Relaxed surfaces of Rb3ReO5 (P-1)

Miller indices refer to the conventional cell with roughly a = 5.8 Å, b = 11.5 Å, c = 6.7 Å, alpha = 83.7°, beta = 119.7°, gamma = 91.4°. A slab's termination, or an adsorbate's site, needn't be the most stable one. Unless it was free, the lattice is the bulk crystal's, which may come from another functional.

A (10-1) slab (20 O, 12 Rb and 4 Re atoms), relaxed in r2SCAN with the first 16 atoms held:
36
Lattice="6.3703 0 0 1.1604 11.4492 0 0 0 25.9832" pbc="T T F"
Re 5.241 8.474 10.889
O 6.537 7.294 11.24
Rb 4.814 0.718 11.253
O 3.099 3.03 11.332
Rb 5.299 4.766 11.326
O 4.024 7.317 11.635
O 4.653 9.799 11.978
Rb 2.018 8.841 12.692
Rb 1.397 2.26 13.291
O 5.132 1.303 14.005
O 5.762 3.785 14.348
O 3.248 3.808 14.743
Rb 4.486 6.335 14.657
O 6.686 8.071 14.651
Rb 4.971 10.384 14.73
Re 4.544 2.627 15.094
Rb 5.468 2.744 7.944
O 2.965 1.672 8.668
O 3.578 4.167 9.086
O 1.041 4.138 9.249
O 4.453 8.456 9.303
Rb 2.736 10.751 9.387
Rb 2.272 6.661 9.482
Re 2.332 2.978 9.727
O 0.969 1.845 10.344
O 6.609 9.633 10.358
O 3.176 1.468 15.625
O 2.446 9.256 15.639
Re 1.083 8.123 16.256
Rb 1.143 4.441 16.501
Rb 0.679 0.35 16.596
O 5.332 2.645 16.68
O 2.374 6.964 16.734
O 6.208 6.935 16.897
O 6.821 9.429 17.315
Rb 4.318 8.357 18.04

A (1-10) slab (30 O, 18 Rb and 6 Re atoms), relaxed in r2SCAN:
54
Lattice="6.7518 0 0 -1.5716 12.687 0 0 0 29.1288" pbc="T T F"
Rb 2.861 6.154 8.163
O 1.614 3.641 8.386
Rb -0.02 9.535 8.437
O 4.208 8.605 8.528
Rb 5.295 0.528 9.03
O 2.227 10.82 9.456
O 1.964 8.266 9.768
Re 3.365 9.471 9.843
O 4.755 10.728 9.947
Re 2.035 3.189 10.039
O 0.673 1.927 10.137
O 3.381 4.461 10.084
O 3.259 1.896 10.402
Rb 0.249 12.295 10.944
O 1.279 4.054 11.42
Rb 5.417 3.467 11.506
O 3.703 8.988 11.521
Rb 2.665 6.374 12.079
Rb -0.391 8.519 12.512
O 5.394 5.94 12.903
Rb 3.731 11.435 12.991
O 1.104 10.754 13.197
Rb 2.221 2.607 13.661
O 0.766 0.238 14.103
O 4.463 4.208 14.534
O 0.489 6.671 14.51
O 3.304 0.184 14.595
Re 5.844 5.466 14.566
O -1.046 10.407 14.618
Re 0.351 11.612 14.563
O 0.248 4.154 15.026
Rb 5.546 1.785 15.468
O 5.091 6.325 15.931
Rb 2.464 5.643 16.138
O 0.801 11.138 16.225
Rb -0.166 8.559 16.616
Rb 3.53 10.704 17.049
Rb 2.35 0.924 17.622
O 2.491 8.091 17.607
O 6.487 0.338 17.709
Rb 5.946 4.783 18.185
O 4.508 2.495 18.727
O 0.342 2.464 18.991
O 2.814 12.618 19.044
Re 5.732 1.202 19.089
O 1.44 6.351 19.182
Re 2.83 7.607 19.286
O 4.23 8.813 19.361
O 3.968 6.258 19.672
Rb 2.471 3.864 20.099
O 1.987 8.473 20.601
O 6.153 0.751 20.743
Rb -0.536 7.543 20.692
Rb 3.334 10.924 20.966

A (100) slab (30 O, 18 Rb and 6 Re atoms), relaxed in r2SCAN:
54
Lattice="6.7518 0 0 1.2969 11.4345 0 0 0 31.6375" pbc="T T F"
O 6.82 7.986 8.046
Rb 2.693 8.753 8.18
O 4.611 7.278 9.37
Re 6.072 8.367 9.585
O 4.954 9.803 9.604
Rb 5.175 0.637 9.979
O 7.464 9.533 10.112
Rb 5.562 4.864 10.453
O 1.52 3.981 10.565
O 6.574 7.32 10.962
O 0.59 1.759 11.51
Rb 2.473 6.594 11.487
Rb 2.99 10.634 11.459
O 3.169 1.53 11.764
Re 2 2.913 11.901
O 3.426 4.033 12.292
O 3.942 8.41 13.045
Rb 6.569 9.1 13.122
Rb 5.39 2.499 13.493
O 1.301 3.217 13.515
O 1.784 7.526 14.204
Re 3.18 8.645 14.632
O 2.03 10.041 14.728
Rb 2.228 0.952 15.052
Rb 2.683 4.978 15.172
O 4.561 9.783 15.195
O 5.446 4.301 15.666
O 3.618 7.546 15.971
O 4.502 2.063 16.443
Rb 6.38 6.868 16.465
Rb 6.835 10.895 16.586
O 0.282 1.805 16.909
Re 5.883 3.202 17.005
O 0.528 4.32 17.433
O 1.01 8.63 18.123
Rb 3.674 9.348 18.145
Rb 2.495 2.747 18.515
O 5.122 3.436 18.592
O 5.638 7.813 19.345
Re 7.064 8.933 19.737
O 5.894 10.316 19.874
O 1.722 10.088 20.127
Rb 6.073 1.212 20.179
Rb 6.59 5.253 20.151
O 2.489 4.527 20.675
O 7.544 7.866 21.073
Rb 3.501 6.983 21.184
O 1.6 2.313 21.526
Rb 3.888 11.209 21.659
O 4.109 2.044 22.034
Re 2.992 3.479 22.053
O 4.453 4.568 22.267
Rb 6.37 3.093 23.457
O 2.244 3.86 23.591

A (010) slab (10 O, 6 Rb and 2 Re atoms), relaxed in r2SCAN:
18
Lattice="5.8077 0 0 2.4729 5.8708 0 0 0 25.5431" pbc="T T F"
Rb 5.56 1.067 8.235
O 3.265 4.289 8.671
O 2.544 1.814 8.859
O 6.353 3.243 9.662
Re 2.32 3.343 9.829
Rb 5.136 5.507 10.474
O 2.134 4.918 10.88
O 3.025 2.514 11.287
Rb 5.625 1.738 12.033
Rb 2.656 4.133 13.51
O 5.256 3.357 14.256
O 6.146 0.953 14.663
Rb 3.145 0.364 15.069
Re 5.961 2.528 15.714
O 1.928 2.628 15.881
O 5.736 4.057 16.684
O 5.016 1.582 16.872
Rb 2.72 4.803 17.308
